ErAsO4 (I41/a)

ErAsO4 was built from GdTaO4 (I41/a; itself a constructed crystal) by replacing Ta by As, then replacing Gd by Er.

PBEsol: plane-wave DFT (our DFT code), gave the structure
HSE06: hybrid DFT (our DFT code), relaxed for itself
MACE-MPA-0: machine-learned potential, relaxed for itself
r2SCANh: hybrid DFT (our DFT code), relaxed for itself

Computing times, on virtual CPUs of a shared AMD EPYC server
Method | k-points | One run
PBEsol (our DFT code) | 7×7×7 | 56 s on 6 CPUs
HSE06 (our DFT code) | 3×3×3 | 4.4 min on 2 CPUs
r2SCANh (our DFT code) | 3×3×3 | 2.1 min on 4 CPUs
HSE06 (VASP) | 3×3×3 | not given
MACE-MPA-0 | n/a | under 1 s on 1 CPU
One run is the wall time to compute the 12-atom cell from scratch, at fixed geometry with those k-points, plus any analysis of its bands, orbitals and charges, which differs between methods. Semilocal runs correct the energies, forces and stresses of HSE06 (our DFT code), r2SCANh (our DFT code) and HSE06 (VASP) for a coarse k-mesh, and a single run's time leaves them out.

PBEsol: Without U the 4f levels lie too near the Fermi level. HSE06: An open 4f shell can settle in one of several states, which need not be the lowest. r2SCANh: An open 4f shell can settle in one of several states, which need not be the lowest. r2SCANh is a global hybrid on r2SCAN. The HSE06 k-mesh is coarse, which can put its gap about 0.1 eV off. The spins were started parallel, and another order may lie lower. A review of the runs doubts the band gap and formation energy from PBEsol (our DFT code), as the run may have ended in a false, metastable or unconverged electronic or spin state.

The crystal is tetragonal, I41/a (No. 88, origin choice 1), with a = 4.975 Å, c = 11.051 Å. Its sites are O 16f (0.249, 0.349, 0.0811); Er 4a (0, 0, 0); As 4b (0, 0, 1/2). Er has 8 O at 2.31 to 2.36 Å; As has 4 O at 1.71 Å.

At 0 K, MACE-MPA-0 finds no imaginary vibration at the zone centre.

Band gap (eV): PBEsol gives 0.00, HSE06 gives 5.99, r2SCANh gives 5.08
Formation energy (eV/atom): PBEsol gives −2.302, MACE-MPA-0 gives −2.547
Spin moment per atom (μB): PBEsol gives 0.50, HSE06 gives 0.50, r2SCANh gives 0.50
Volume per atom (Å³): PBEsol gives 11.40, HSE06 gives 11.53, MACE-MPA-0 gives 11.89, r2SCANh gives 11.43
Bulk modulus (GPa): MACE-MPA-0 gives 145
Harmonic-mean hole mass (m_e): HSE06 gives 1.82

It has no band gap in PBEsol. In VASP, PBEsol gives a band gap of 0.54 eV. r2SCAN in our DFT code has no result, as it didn't converge within the allowed steps.